Relaxed structures: Fm-3m Ag(111) on P-3m1 MgI2(0001)

19 cells of Ag(111) on 9 of MgI2(0001), with [2-53] along [11-20]; the film is strained by −0.9% and −0.9% in the plane and +0.8% along its normal. The learned potential PET-MAD placed the film on the substrate, for up to three pairs of terminations. DFT then relaxed up to 6 Å on each side of the interface, with the rest of the substrate held and the rest of the film rigid, and the same atoms of each slab alone.

The interface (Ag95I54Mg27), relaxed in r2SCAN+rVV10:
176
Lattice="12.466 0 0 -6.233 10.7959 0 0 0 43.2" pbc="T T F"
I 2.075 1.196 6.755
I 6.23 1.196 6.755
I 10.385 1.196 6.755
I -0.003 4.794 6.755
I 4.152 4.794 6.755
I 8.308 4.794 6.755
I -2.081 8.393 6.755
I 2.075 8.393 6.755
I 6.23 8.393 6.755
Mg 2.073 3.593 8.409
Mg 6.228 3.593 8.409
Mg 10.383 3.593 8.409
Mg -0.005 7.192 8.409
Mg 4.15 7.192 8.409
Mg 8.306 7.192 8.409
Mg -2.083 10.79 8.409
Mg 2.073 10.79 8.409
Mg 6.228 10.79 8.409
I -0.005 2.395 10.069
I 4.151 2.395 10.069
I 8.306 2.395 10.069
I -2.083 5.993 10.069
I 2.073 5.993 10.069
I 6.228 5.993 10.069
I -4.16 9.592 10.069
I -0.005 9.592 10.069
I 4.151 9.592 10.069
I 2.078 1.2 13.589
I 6.233 1.2 13.589
I 10.388 1.2 13.589
I 0 4.798 13.589
I 4.155 4.798 13.589
I 8.311 4.798 13.589
I -2.078 8.397 13.589
I 2.078 8.397 13.589
I 6.233 8.397 13.589
Mg 0 0 15.255
Mg 4.155 0 15.255
Mg 8.311 0 15.255
Mg -2.078 3.599 15.255
Mg 2.078 3.599 15.255
Mg 6.233 3.599 15.255
Mg -4.155 7.197 15.255
Mg 0 7.197 15.255
Mg 4.155 7.197 15.255
I 0 2.399 16.921
I 4.155 2.399 16.921
I 8.311 2.399 16.921
I -2.078 5.998 16.921
I 2.078 5.998 16.921
I 6.233 5.998 16.921
I -4.155 9.596 16.921
I 0 9.596 16.921
I 4.155 9.596 16.921
I 2.078 1.192 20.386
I 6.233 1.188 20.386
I 10.39 1.199 20.385
I -0.002 4.794 20.392
I 4.155 4.789 20.385
I 8.309 4.79 20.391
I -2.082 8.389 20.393
I 2.077 8.389 20.387
I 6.232 8.389 20.387
Mg 2.079 3.591 22.046
Mg 6.231 3.584 22.047
Mg 4.155 7.188 22.046
Mg -2.081 10.79 22.049
Mg 2.082 10.787 22.045
Mg 6.23 10.79 22.045
Mg 10.389 3.592 22.051
Mg 0 7.194 22.05
Mg 8.304 7.189 22.05
I 0.007 2.391 23.721
I 4.153 2.39 23.724
I 8.316 2.385 23.721
I -2.079 5.994 23.72
I 2.078 5.994 23.721
I 6.227 5.978 23.721
I -4.164 9.587 23.721
I 0 9.596 23.721
I 4.156 9.585 23.722
Ag 11.1 0.401 26.992
Ag 3.554 0.963 26.989
Ag 8.476 1.53 26.974
Ag 0.934 2.103 26.976
Ag 5.852 2.674 26.992
Ag -1.698 3.24 26.995
Ag 3.223 3.808 26.991
Ag 8.147 4.378 26.996
Ag 0.6 4.942 26.994
Ag 5.519 5.509 26.974
Ag -2.022 6.082 26.968
Ag 2.901 6.652 26.977
Ag 7.82 7.218 26.996
Ag 0.273 7.782 26.994
Ag 5.197 8.351 26.99
Ag -2.348 8.921 26.995
Ag 2.567 9.488 26.989
Ag -4.98 10.059 26.975
Ag -0.056 10.63 26.978
Ag 9.452 0.193 29.336
Ag 1.906 0.759 29.332
Ag 6.828 1.327 29.333
Ag -0.716 1.896 29.343
Ag 4.203 2.464 29.348
Ag 9.123 3.03 29.342
Ag 1.578 3.599 29.337
Ag 6.498 4.171 29.338
Ag -1.046 4.739 29.337
Ag 3.876 5.306 29.333
Ag 8.798 5.874 29.339
Ag 1.253 6.442 29.343
Ag 6.171 7.009 29.341
Ag -1.375 7.576 29.336
Ag 3.546 8.146 29.337
Ag -3.999 8.717 29.343
Ag 0.923 9.284 29.342
Ag 5.845 9.85 29.338
Ag -1.7 10.42 29.338
Ag 0.255 0.547 31.687
Ag 5.175 1.115 31.687
Ag 10.096 1.683 31.687
Ag 2.551 2.251 31.687
Ag 7.472 2.82 31.687
Ag -0.073 3.388 31.687
Ag 4.847 3.956 31.687
Ag 9.768 4.524 31.687
Ag 2.223 5.092 31.687
Ag 7.144 5.661 31.687
Ag -0.401 6.229 31.687
Ag 4.519 6.797 31.687
Ag -3.026 7.365 31.687
Ag 1.895 7.933 31.687
Ag 6.816 8.502 31.687
Ag -0.73 9.07 31.687
Ag 4.191 9.638 31.687
Ag -3.354 10.206 31.687
Ag 1.567 10.774 31.687
Ag 11.084 0.357 34.056
Ag 3.539 0.925 34.056
Ag 8.46 1.493 34.056
Ag 0.915 2.061 34.056
Ag 5.835 2.629 34.056
Ag -1.71 3.198 34.056
Ag 3.211 3.766 34.056
Ag 8.132 4.334 34.056
Ag 0.587 4.902 34.056
Ag 5.507 5.47 34.056
Ag -2.038 6.039 34.056
Ag 2.883 6.607 34.056
Ag 7.804 7.175 34.056
Ag 0.259 7.743 34.056
Ag 5.179 8.311 34.056
Ag -2.366 8.88 34.056
Ag 2.555 9.448 34.056
Ag -4.99 10.016 34.056
Ag -0.07 10.584 34.056
Ag 9.441 0.168 36.436
Ag 1.896 0.737 36.436
Ag 6.817 1.305 36.436
Ag -0.728 1.873 36.436
Ag 4.193 2.441 36.436
Ag 9.113 3.009 36.436
Ag 1.568 3.578 36.436
Ag 6.489 4.146 36.436
Ag -1.056 4.714 36.436
Ag 3.864 5.282 36.436
Ag 8.785 5.85 36.436
Ag 1.24 6.419 36.436
Ag 6.161 6.987 36.436
Ag -1.384 7.555 36.436
Ag 3.536 8.123 36.436
Ag -4.009 8.691 36.436
Ag 0.912 9.26 36.436
Ag 5.833 9.828 36.436
Ag -1.712 10.396 36.436

The strained slab of Fm-3m Ag(111) alone (Ag95), relaxed in r2SCAN+rVV10:
95
Lattice="12.466 0 0 -6.233 10.7959 0 0 0 23.04" pbc="T T F"
Ag 11.107 0.404 6.804
Ag 3.561 0.972 6.803
Ag 8.482 1.54 6.804
Ag 0.937 2.108 6.804
Ag 5.858 2.676 6.805
Ag -1.688 3.245 6.805
Ag 3.233 3.813 6.804
Ag 8.154 4.381 6.804
Ag 0.609 4.949 6.805
Ag 5.529 5.518 6.803
Ag -2.016 6.086 6.804
Ag 2.905 6.654 6.803
Ag 7.826 7.222 6.804
Ag 0.281 7.79 6.804
Ag 5.202 8.359 6.805
Ag -2.344 8.927 6.805
Ag 2.577 9.495 6.804
Ag -4.968 10.063 6.803
Ag -0.047 10.632 6.803
Ag 9.465 0.207 9.167
Ag 1.921 0.775 9.166
Ag 6.841 1.344 9.167
Ag -0.704 1.912 9.166
Ag 4.216 2.479 9.167
Ag 9.137 3.048 9.167
Ag 1.592 3.616 9.167
Ag 6.512 4.185 9.167
Ag -1.032 4.753 9.167
Ag 3.888 5.321 9.166
Ag 8.81 5.889 9.167
Ag 1.264 6.457 9.166
Ag 6.185 7.025 9.167
Ag -1.36 7.594 9.167
Ag 3.56 8.162 9.166
Ag -3.985 8.729 9.166
Ag 0.936 9.298 9.167
Ag 5.857 9.867 9.167
Ag -1.688 10.434 9.166
Ag 7.815 0.006 11.522
Ag 0.27 0.574 11.522
Ag 5.191 1.142 11.522
Ag 10.112 1.71 11.522
Ag 2.567 2.279 11.522
Ag 7.487 2.847 11.522
Ag -0.058 3.415 11.522
Ag 4.863 3.983 11.522
Ag 9.784 4.551 11.522
Ag 2.239 5.12 11.522
Ag 7.159 5.688 11.522
Ag -0.386 6.256 11.522
Ag 4.535 6.824 11.522
Ag -3.01 7.392 11.522
Ag 1.91 7.96 11.522
Ag 6.831 8.529 11.522
Ag -0.714 9.097 11.522
Ag 4.207 9.665 11.522
Ag -3.338 10.233 11.522
Ag 11.1 0.384 13.891
Ag 3.555 0.952 13.891
Ag 8.475 1.52 13.891
Ag 0.93 2.088 13.891
Ag 5.851 2.656 13.891
Ag -1.694 3.225 13.891
Ag 3.227 3.793 13.891
Ag 8.147 4.361 13.891
Ag 0.602 4.929 13.891
Ag 5.523 5.497 13.891
Ag -2.022 6.066 13.891
Ag 2.898 6.634 13.891
Ag 7.819 7.202 13.891
Ag 0.274 7.77 13.891
Ag 5.195 8.338 13.891
Ag -2.35 8.907 13.891
Ag 2.57 9.475 13.891
Ag -4.975 10.043 13.891
Ag -0.054 10.611 13.891
Ag 9.457 0.195 16.271
Ag 1.912 0.764 16.271
Ag 6.832 1.332 16.271
Ag -0.713 1.9 16.271
Ag 4.208 2.468 16.271
Ag 9.129 3.036 16.271
Ag 1.584 3.605 16.271
Ag 6.505 4.173 16.271
Ag -1.041 4.741 16.271
Ag 3.88 5.309 16.271
Ag 8.801 5.877 16.271
Ag 1.256 6.446 16.271
Ag 6.176 7.014 16.271
Ag -1.369 7.582 16.271
Ag 3.552 8.15 16.271
Ag -3.993 8.719 16.271
Ag 0.928 9.287 16.271
Ag 5.848 9.855 16.271
Ag -1.697 10.423 16.271
